Relaxed structures: amorphous Zr47Ge30Ba23 oxide

A learned potential made each cell by melting and quenching, and DFT then relaxed it at 0 K.

A cell of the glass, with its volume free (Ba8Ge11O64Zr17), relaxed in r2SCAN+rVV10:
100
Lattice="11.5905 0 0 0 11.5905 0 0 0 11.5905" pbc="T T T"
O 3.357 1.496 0.141
Ge 6.98 3.61 0.095
O 11.573 0.764 0.201
O 8.383 2.586 0.272
Zr 10.929 5.435 0.396
Ge 6.551 9.523 0.475
O 4.818 9.469 0.636
Zr 7.556 6.383 0.799
O 1.993 9.358 0.841
Zr 3.621 3.24 1.025
O 5.544 6.449 1.141
O 6.048 0.452 1.2
O 10.973 3.59 1.387
O 0.32 6.726 1.354
O 7.061 4.324 1.741
Ge 3.456 9.252 1.708
Zr 0.287 1.731 1.791
O 9.284 5.45 1.783
O 7.597 9.851 1.855
Zr 9.009 3.325 2.201
Ba 11.381 9.363 2.158
O 2.052 2.684 2.275
Ge 4.692 6.309 2.632
O 7.753 7.332 2.641
O 3.695 4.811 2.738
O 3.571 7.739 2.671
Ge 5.95 1.072 2.806
O 10.101 1.625 2.836
O 3.552 10.675 2.771
O 0.828 0.087 2.976
O 4.716 2.344 2.958
O 7.523 1.826 3.19
Ge 8.189 8.975 3.338
Ba 1.501 6.173 3.452
O 9.033 10.585 3.804
Ge 2.258 11.196 3.828
Zr 9.19 6.089 3.916
O 9.742 8.172 3.888
O 5.686 11.435 4.01
Zr 2.927 2.893 4.137
O 8.957 4.022 4.057
O 5.491 6.362 4.167
Zr 9.053 0.801 4.41
O 1.83 9.678 4.652
O 2.723 0.98 4.836
O 1.258 3.796 4.775
O 10.949 5.877 4.827
Ba 6.443 3.828 4.903
O 7.228 8.986 4.878
O 7.915 6.186 5.44
O 7.495 0.686 5.738
Zr 6.169 10.609 5.703
O 3.872 3.584 5.78
O 2.73 6.717 5.933
Zr 6.199 7.256 5.892
O 10.352 0.422 5.95
O 4.787 8.971 5.994
Zr 11.563 4.493 6.244
Zr 2.658 8.712 6.186
Ba 9.812 9.247 6.422
O 10.351 3.051 6.848
O 5.399 5.74 6.923
Zr 3.528 5.128 7.059
O 0.763 8.437 7.057
O 5.111 0.101 7.207
O 7.14 3.076 7.25
Ge 10.567 1.38 7.44
Ba 2.767 1.674 7.547
O 1.479 4.186 7.505
O 10.962 6.067 7.602
O 2.762 10.172 7.627
O 7.346 10.403 7.562
O 7.253 7.586 7.656
Zr 7.185 1.253 7.794
Ba 8.267 5.164 8.217
Ge 0.573 7.165 8.248
O 0.411 0.964 8.291
Ge 4.324 10.508 8.337
O 9.128 1.078 8.425
O 2.183 6.496 8.682
O 3.63 4.012 8.755
O 5.08 9.068 8.876
Zr 7.112 9.023 8.999
O 9.215 8.952 9.096
O 6.461 1.43 9.635
Zr 1.955 4.729 9.678
O 3.842 11.56 9.651
O 0.156 7.974 9.764
O 0.045 4.787 10.215
Ba 1.329 10.696 10.318
Ge 10.13 8.314 10.439
O 7.38 5.02 10.736
O 6.729 10.61 10.686
Ba 9.1 0.328 10.947
Zr 5.166 0.815 11.01
O 9.511 6.803 11.129
O 7.173 8.097 11.179
O 5.401 2.932 11.537
O 2.624 4.519 11.528
O 10.395 9.645 11.495

A cell of the glass, with its volume free (Ba9Ge11O65Zr17), relaxed in r2SCAN+rVV10:
102
Lattice="11.3774 0 0 0 11.3774 0 0 0 11.3774" pbc="T T T"
O 6.809 4.677 0.125
O 5.382 2.37 0.212
Zr 5.945 0.435 0.346
Zr 8.829 5.154 0.348
Ge 0.412 0.361 0.644
O 10.094 0.811 0.953
Ge 0.943 5.082 0.983
O 8.414 9.425 1.012
Ge 5.687 3.851 1.147
O 4.128 4.607 1.23
O 5.841 7.756 1.197
O 1.825 1.152 1.446
O 10.612 5.077 1.441
O 1.541 6.704 1.468
O 1.328 3.813 2.142
O 0.596 10.488 2.091
O 6.468 0.254 2.193
O 8.822 3.478 2.233
O 8.064 6.138 2.317
O 10.587 7.982 2.636
O 3.709 10.626 2.612
Ge 2.097 11.234 2.679
O 6.149 3.415 2.778
Zr 6.36 7.269 3.04
Ge 0.83 7.362 2.978
Ba 9.134 10.811 2.973
Zr 10.835 3.657 3.211
O 10.667 1.715 3.57
Ge 7.722 3.87 3.606
O 1.938 8.505 3.586
O 6.525 9.207 3.574
Zr 5.345 10.869 3.746
Ba 3.536 4.53 3.794
O 0.247 5.833 3.773
Zr 9.455 6.643 3.756
O 4.591 7.041 3.929
O 2.101 0.671 4.276
O 9.316 4.668 4.399
O 6.635 5.185 4.451
O 7.927 7.537 4.63
O 7.866 2.548 4.868
O 5.267 1.278 4.956
O 7.306 11.049 5.039
Zr 0.396 1.192 5.142
O 0.368 3.51 5.148
Zr 3.26 8.167 5.156
O 2.336 6.322 5.338
O 4.701 9.697 5.299
O 10.801 10.828 5.256
O 10.543 7.311 5.474
Ge 6.905 1.285 5.628
Zr 7.044 9.05 5.753
Zr 0.552 5.707 5.985
Ge 6.289 5.387 6.176
O 1.726 9.279 6.215
O 4.667 4.619 6.289
Zr 10.947 9.124 6.338
O 8.827 9.233 6.645
O 6.201 7.113 6.656
Ba 3.529 0.991 6.847
Ba 9.544 3.051 7.019
O 0.772 1.314 7.166
O 3.689 7.9 7.206
O 7.31 1.28 7.326
O 7.44 4.683 7.257
O 0.634 7.301 7.511
O 1.918 4.86 7.603
O 10.719 5.118 7.586
O 6.207 9.402 7.659
Ge 3.651 4.718 7.8
Ge 5.203 7.807 8.209
O 0.03 9.728 8.245
Ba 8.679 6.939 8.32
Zr 2.048 8.757 8.268
O 3.883 3.128 8.497
O 5.198 0.362 8.734
O 9.731 0.773 8.835
O 4.438 5.937 8.77
Zr 7.329 10.823 8.791
O 2.51 10.89 8.779
Zr 0.363 0.24 8.873
Zr 0.634 5.849 9.11
Ba 6.396 3.206 9.186
O 3.969 8.887 9.407
O 6.306 7.435 9.512
O 8.43 9.446 9.571
Ge 4.169 10.641 9.668
O 1.574 7.545 9.835
O 9.007 3.553 10.338
O 10.489 5.919 10.3
O 7.531 0.941 10.438
O 0.295 1.668 10.478
O 6.055 10.148 10.465
Zr 9.462 1.677 10.615
O 0.59 10.567 10.728
O 1.616 4.845 10.772
Ba 2.842 2.57 10.927
O 8.401 6.913 11.013
O 3.952 0.039 11.229
Ba 3.823 6.863 11.235
Zr 7.2 8.512 11.204
Ba 10.664 8.478 11.334

A cell of the glass, with its volume free (Ba8Ge11O64Zr17), relaxed in r2SCAN+rVV10:
100
Lattice="11.2874 0 0 0 11.2874 0 0 0 11.2874" pbc="T T T"
O 4.096 7.157 0.027
O 9.18 9.92 0.063
O 4.148 1.402 0.231
Ge 1.085 3.522 0.405
O 6.545 0.063 0.505
O 10.586 3.375 0.576
O 10.826 7.068 0.639
O 1.623 5.135 0.748
O 6.584 5.592 0.833
Ge 2.786 0.865 1.207
Zr 3.282 8.699 1.297
Zr 8.275 11.148 1.343
O 8.279 2.066 1.493
O 1.573 2.263 1.506
Ba 5.813 2.928 1.581
Ge 0.726 6.34 1.713
O 10.337 0.67 1.939
Ge 9.937 2.416 1.973
O 2.743 10.559 2.038
O 4.923 8.324 2.246
Ge 6.976 6.092 2.52
O 1.818 7.513 2.463
O 3.597 1.724 2.798
O 8.317 5.008 2.81
O 7.491 7.654 2.967
O 7.777 10.354 3.002
O 0.214 5.46 3.159
Ba 0.467 10.003 3.243
O 5.489 5.435 3.265
O 10.311 3.077 3.529
Zr 6.141 9.139 3.559
O 5.096 10.786 3.884
Ge 4.727 1.162 4.045
O 6.146 2.167 4.126
O 10.578 7.709 4.188
Ba 1.685 2.994 4.376
Zr 9.627 5.128 4.369
O 2.902 5.546 4.455
Ge 4.561 6.103 4.623
Ba 8.511 1.135 4.706
Zr 1.212 6.831 4.731
O 4.778 7.824 4.929
O 2.039 8.61 4.987
O 10.051 10.347 5.239
O 7.267 9.289 5.348
O 3.879 1.63 5.519
O 8.358 6.481 5.494
Zr 9.232 8.452 5.491
O 1.326 0.436 5.634
O 8.925 3.714 5.659
O 11.097 5.59 5.813
O 5.305 5.443 6.1
O 4.426 10.252 6.482
Zr 3.251 8.46 6.672
O 1.885 6.8 6.816
Zr 11.231 10.858 6.82
Zr 3.026 0.42 6.929
O 7.133 0.588 6.936
O 10.178 1.3 6.857
Ba 5.796 3.054 6.901
O 10.644 8.465 6.937
Zr 6.913 6.506 6.995
Zr 6.36 9.846 7.041
O 0.774 3.363 7.206
Zr 9.976 3.374 7.295
O 1.926 9.926 7.391
O 5.382 7.998 7.527
O 7.964 8.358 7.574
Zr 11.189 6.67 7.738
O 3.266 2.512 7.877
O 7.471 5.005 7.954
O 1.163 0.761 8.401
Ge 1.624 2.457 8.425
O 10.246 5.035 8.396
Ge 7.919 1.067 8.479
O 3.745 0.029 8.839
O 8.899 2.505 8.827
O 3.26 8.318 8.798
O 8.901 10.952 8.823
Ba 2.999 5.352 8.861
O 6.316 9.984 9.123
O 6.438 1.576 9.31
O 5.415 6.095 9.447
O 0.994 6.742 9.425
O 9.874 7.559 9.527
O 0.194 9.608 9.504
Zr 8.441 9.029 9.638
Zr 2.26 10.034 9.626
Zr 5.17 8.21 9.685
O 1.313 3.27 9.969
Zr 5.219 0.258 10.287
Ba 8.665 5.299 10.36
O 7.095 7.872 10.436
Ge 0.175 7.984 10.428
Ba 10.725 0.686 10.467
O 4.159 9.723 10.892
O 1.841 0.215 11.063
O 4.243 4.218 11.186
Ge 5.069 5.699 11.164
O 1.66 8.639 11.245

A cell of the glass, with its volume free (Ba8Ge11O64Zr17), relaxed in r2SCAN+rVV10:
100
Lattice="11.248 0 0 0 11.248 0 0 0 11.248" pbc="T T T"
O 10.719 5.116 0.12
O 0.951 2.314 0.153
O 10.48 7.649 0.238
O 3.331 0.458 0.258
O 6.311 10.902 0.341
Zr 8.105 7.765 0.408
Zr 5.887 3.709 0.472
O 4.895 5.465 0.495
O 7.898 3.747 0.562
O 3.74 8.677 0.56
O 8.982 9.581 0.738
O 9.87 1.29 0.959
O 0.329 10.612 1.103
Zr 2.463 10.158 1.296
O 2.375 5.462 1.41
Zr 0.538 6.37 1.453
O 8.261 6.344 1.796
O 6.58 8.427 1.755
Ge 6.131 10.117 1.871
O 1.504 8.244 2.085
Ba 2.591 2.414 2.171
Zr 9.671 10.923 2.187
O 5.375 3.279 2.432
Ba 9.455 3.408 2.516
O 4.529 10.493 2.508
Ba 4.351 6.952 2.574
O 0.42 4.707 2.818
O 2.214 11.145 3.018
O 10.555 7.106 3.103
O 7.356 10.644 3.139
Ge 8.883 6.572 3.428
O 10.707 9.963 3.584
O 9.422 1.077 3.755
Zr 0.7 8.455 4.049
Ge 5.9 3.803 4.062
O 2.758 4.102 4.17
O 7.339 2.818 4.342
Ge 1.305 5.15 4.252
O 2.03 6.727 4.345
O 8.906 5.137 4.351
O 5.679 5.475 4.365
O 8.027 7.715 4.458
Zr 3.608 10.657 4.475
O 4.865 8.892 4.551
Zr 6.855 9.248 4.846
Zr 7.852 0.959 4.983
O 2.659 1.438 5.007
O 2.141 9.469 5.023
O 5.829 0.106 5.374
Ba 0.184 0.481 5.42
O 4.985 2.939 5.375
Ge 3.238 3.001 5.471
O 0.391 4.766 5.658
O 8.331 10.331 5.677
O 11.082 8.08 5.965
Ba 4.069 7.084 6.336
Ba 8.799 6.061 6.653
O 3.635 10.864 6.759
O 8.717 1.342 6.858
O 6.164 9.153 6.915
O 2.866 3.816 6.956
Ge 5.358 10.726 7.054
O 11.073 2.67 7.173
Ge 0.67 8.4 7.476
O 0.639 10.288 7.483
Zr 0.923 4.417 7.563
O 6.304 6.259 7.578
Ge 9.489 2.566 7.873
O 0.935 6.46 7.894
Ba 5.604 3.18 7.989
O 2.399 8.584 7.989
O 8.203 3.758 8.076
Ba 8.425 10.151 8.237
O 6.087 0.426 8.326
Zr 2.306 10.858 8.483
O 10.418 4.804 8.679
O 10.702 8.377 8.882
O 3.465 1.459 9.001
O 1.031 1.142 9.309
Ge 6.07 6.449 9.283
O 4.156 10.019 9.252
O 1.919 4.033 9.42
O 4.222 6.504 9.371
O 9.683 2.42 9.68
Zr 11.007 6.432 9.734
O 6.588 4.854 9.905
O 10.126 11.075 9.93
O 8.805 6.445 9.96
Zr 3.277 8.307 9.958
Ge 2.251 2.345 10.069
Zr 8.728 4.429 10.118
O 6.622 7.855 10.175
Zr 4.995 0.444 10.304
O 1.722 9.726 10.304
O 5.908 2.214 10.401
Ge 10.816 1.356 10.649
O 1.679 6.843 10.57
Zr 10.969 9.507 10.815
Zr 3.097 5.223 10.859
O 3.565 3.226 11.127

A cell of the glass, with its volume free (Ba9Ge11O65Zr17), relaxed in r2SCAN+rVV10:
102
Lattice="11.3896 0 0 0 11.3896 0 0 0 11.3896" pbc="T T T"
O 2.064 2.62 0.019
Zr 1.574 9.04 0.045
Zr 5.371 7.807 0.16
Zr 5.894 2.565 0.331
Ge 7.915 5.5 0.525
Ge 1.999 1.11 0.995
Ge 2.798 4.033 0.965
O 4.582 4.046 1.035
O 3.755 0.8 1.141
O 6.708 6.46 1.349
O 9.221 8.001 1.36
O 9.205 4.773 1.506
Zr 7.883 9.726 1.513
O 1.726 5.168 1.72
Ba 9.617 1.774 1.826
O 0.575 8.023 1.761
Zr 4.27 10.285 1.827
O 2.372 9.746 1.866
O 6.31 10.973 2
O 4.989 8.267 2.166
O 0.84 1.261 2.274
O 6.207 2.435 2.417
O 9.251 10.739 2.511
Ge 10.456 7.942 2.625
O 2.995 3.137 2.701
O 4.836 5.676 3.246
Zr 4.775 3.687 3.264
Ge 9.322 5.064 3.254
Ba 2.561 7.156 3.35
O 10.577 6.302 3.417
Zr 6.278 7.074 3.384
O 7.567 8.762 3.384
Zr 6.146 0.667 3.742
O 9.889 3.558 3.87
O 7.854 5.764 3.911
O 4.326 10.74 3.875
O 8.097 0.967 4.148
O 10.293 8.888 4.09
Ba 1.138 10.742 4.095
Ba 1.149 3.629 4.396
Zr 8.629 10.35 4.471
O 4.956 1.992 4.692
O 5.005 7.715 4.943
O 6.585 10.565 5.105
O 4.526 4.32 5.392
O 1.839 1.459 5.514
O 2.619 8.976 5.553
Zr 4.674 9.658 5.628
O 10.247 11.267 5.576
O 2.259 5.857 5.863
Ba 9.181 2.32 6.132
Ba 9.283 6.897 6.121
Ge 5.107 2.871 6.232
Zr 4.604 6.183 6.427
O 10.968 5.069 6.462
O 8.73 9.531 6.484
O 6.48 6.113 6.712
O 6.701 2.892 6.825
O 11.272 8.568 6.87
Ge 2.508 0.857 6.965
Ge 10.565 10.191 6.954
O 3.699 10.919 6.968
Ge 1.131 5.407 7.177
O 1.029 10.823 7.226
O 3.898 2.196 7.307
O 5.835 9.161 7.294
Zr 1.88 8.702 7.437
O 3.694 7.61 7.747
Ge 7.471 9.383 7.752
O 11.271 1.727 8.048
O 1.637 3.943 8.011
O 4.195 4.875 8.188
O 1.365 6.706 8.419
O 8.331 8.128 8.621
Ba 7.03 4.688 8.74
O 10.171 10.607 8.651
O 7.345 10.88 8.667
O 2.344 1.166 8.79
O 8.674 2.216 8.791
Zr 3.118 3.207 9.12
Ge 10.368 2.649 9.227
Zr 0.616 0.109 9.3
O 1.843 9.631 9.335
Ba 4.765 11.186 9.326
Zr 3.403 6.409 9.429
O 10.384 4.269 9.657
Zr 8.578 0.455 9.905
O 4.846 2.444 10.026
O 5.3 6.543 10.05
O 10.524 1.322 10.511
O 2.775 4.755 10.526
Zr 9.194 8.361 10.467
O 8.713 6.34 10.627
O 11.179 8.353 10.609
O 2.862 7.506 11.119
O 7.304 1.147 11.245
Ba 0.169 5.775 11.17
O 7.108 8.711 11.232
O 9.065 10.302 11.187
O 1.377 11.237 11.248
O 7.18 4.033 11.294
O 4.493 9.621 11.291

A cell of the glass, with its volume free (Ba8Ge10O62Zr17), relaxed in r2SCAN+rVV10:
97
Lattice="11.5083 0 0 0 11.5083 0 0 0 11.5083" pbc="T T T"
O 0.545 9.376 0.076
O 3.879 3.171 0.277
Zr 5.558 4.02 0.328
Ba 4.549 0.544 1.114
Ba 0.97 6.976 1.11
O 9.65 11.171 1.122
O 9.931 8.08 1.275
O 9.575 5.05 1.439
O 7.374 7.122 1.486
O 3.322 8.132 1.495
O 5.019 5.613 1.604
O 1.063 4.423 1.744
O 2.428 1.626 1.996
O 11.122 1.791 2.097
O 6.082 3.237 2.156
Ge 10.024 0.481 2.616
Ge 6 6.631 2.635
Zr 10.949 3.808 2.651
Zr 9.167 6.879 2.671
O 2.595 10.461 2.939
Ba 3.305 3.837 3.003
O 5.345 8.14 3.184
Zr 1.485 0.531 3.255
O 8.525 0.862 3.339
O 5.907 0.769 3.399
Zr 7.32 2.467 3.434
Zr 3.368 8.673 3.515
O 10.752 5.938 3.595
O 7.43 6.025 3.621
O 1.641 7.574 3.589
O 9.012 3.572 3.658
O 11.104 11.229 3.779
O 9.028 8.354 4.048
O 11.507 3.358 4.493
O 5.244 5.691 4.505
Ge 5.921 11.175 4.723
O 4.46 10.219 4.763
O 2.29 1.24 4.954
Zr 0.687 6.424 5.01
O 2.254 5.23 5.174
O 6.854 3.062 5.278
Ge 6.89 5.913 5.387
Ge 8.1 8.766 5.433
O 7.338 10.388 5.36
Zr 9.762 3.898 5.576
O 3.453 7.732 5.551
O 6.788 7.658 5.884
O 8.475 5.479 5.995
O 5.401 0.723 6.117
Zr 3.961 5.779 6.07
O 1.783 10.155 6.143
Zr 3.3 11.438 6.104
O 3.901 3.644 6.278
O 11.136 5.147 6.389
Zr 5.527 2.7 6.649
O 0.705 7.663 6.623
Ba 10.743 11.051 6.579
O 9.741 2.3 6.751
O 5.96 5.15 6.895
O 9.059 9.063 6.862
Ba 1.431 3.122 6.97
Zr 2.451 8.511 7.171
O 4.079 9.91 7.616
O 3.162 0.978 7.807
O 3.501 6.648 7.942
Ba 10.023 6.819 7.997
Ba 6.761 9.518 8.325
O 6.25 2.833 8.538
O 8.745 4.294 8.544
Zr 6.914 5.027 8.744
O 11.487 1.903 8.81
Zr 9.665 2.431 8.844
O 7.347 6.935 8.905
O 1.898 9.479 8.955
O 8.238 0.955 9.175
Zr 3.568 11.04 9.223
O 2.16 4.527 9.286
Ge 3.403 5.687 9.477
O 5.486 0.226 9.561
O 10.729 10.391 9.586
Ge 6.665 1.514 9.698
O 5.036 5.062 9.85
Ge 0.885 10.309 10.141
O 1.95 0.184 10.39
O 8.279 9.12 10.524
O 9.618 6.427 10.569
O 2.963 6.971 10.639
O 10.056 3.38 10.74
O 7.45 4.975 10.941
O 5.653 7.769 10.944
O 3.997 9.854 10.879
Zr 7.591 7.322 10.971
Ba 1.329 2.703 11.107
Ge 9.258 4.834 11.221
O 6.546 2.199 11.269
Ge 4.037 8.193 11.422
Zr 9.965 9.644 11.5
